Relaxed point defects in SrGa4O7 (C2/c)

Each is one defect in a periodic cell, named by the atoms that it adds and removes. Nearby atoms may have rearranged, and its site needn't be the most stable one. Unless it was free, the lattice is the bulk crystal's, which may come from another functional.

One interstitial O atom (Ga24O43Sr6), relaxed in r2SCAN with the lattice free:
73
Lattice="-0.1121 9.2666 0.0185 8.1465 13.7885 -5.4564 -19.7797 -41.4536 -0.0947" pbc="T T T"
O -10.257 -18.058 -5.252
O -3.668 -4.152 -5.194
O 2.936 9.698 -5.166
O -9.358 -14.373 -5.008
O -2.804 -0.528 -4.967
O 3.7 13.413 -4.984
O -10.27 -20.839 -4.732
O -3.766 -6.947 -4.707
O 2.818 6.915 -4.658
Ga -7.606 -14.624 -4.412
Ga -1.047 -0.808 -4.362
Ga 5.424 13.204 -4.36
Sr -11.945 -25.978 -4.194
O -11.979 -23.501 -4.164
Ga -13.562 -22.616 -4.245
Ga -7.088 -8.616 -4.165
Ga -0.528 5.218 -4.155
Ga -10.438 -22.517 -4.111
Sr -5.415 -12.091 -4.133
O -5.497 -9.516 -4.123
Ga -3.893 -8.641 -4.118
Sr 1.163 1.731 -4.109
O 1.062 4.327 -4.104
Ga 2.637 5.237 -4.051
Ga -9.934 -19.27 -3.886
Ga -3.362 -5.393 -3.86
O -13.079 -20.891 -3.773
Ga 3.259 8.468 -3.829
O -7.181 -16.191 -3.6
O -14.429 -29.855 -3.508
O -0.639 -2.378 -3.538
O -14.749 -32.799 -3.315
O -8.185 -19.004 -3.291
O -1.595 -5.199 -3.275
O -13.907 -27.077 -3.116
O -7.29 -13.402 -3.053
O -0.714 0.424 -3.022
O -11.038 -18.818 -2.495
O -4.438 -4.948 -2.449
O 2.154 8.83 -2.422
O -10.152 -13.214 -2.255
O -3.48 -8.606 -2.277
O 3.016 14.436 -2.211
O -11.12 -16.017 -1.961
O -4.515 -2.15 -1.919
O 2.02 11.625 -1.884
Ga -15.013 -26.763 -1.689
Ga -8.398 -12.984 -1.655
Ga -1.838 0.845 -1.646
Ga -11.246 -23.606 -1.379
Ga -14.46 -23.538 -1.444
O -12.837 -22.711 -1.407
Sr -12.944 -20.111 -1.418
Ga -7.881 -9.724 -1.435
Ga -4.701 -9.722 -1.388
O -6.292 -8.832 -1.436
Sr -6.323 -6.248 -1.388
Ga -1.256 4.062 -1.435
O 0.342 4.942 -1.353
Ga 1.938 4.049 -1.308
Sr 0.232 7.535 -1.292
Ga -17.292 -31.397 -1.18
Ga -10.714 -17.587 -1.153
Ga -4.087 -3.72 -1.102
O -14.65 -25.212 -0.824
O -8.002 -11.414 -0.832
O -1.412 2.39 -0.797
O -15.529 -31.643 -0.58
O -8.958 -17.847 -0.558
O -2.332 -4.08 -0.511
O -14.662 -28.005 -0.366
O -8.081 -14.21 -0.306
O -1.564 -0.389 -0.289
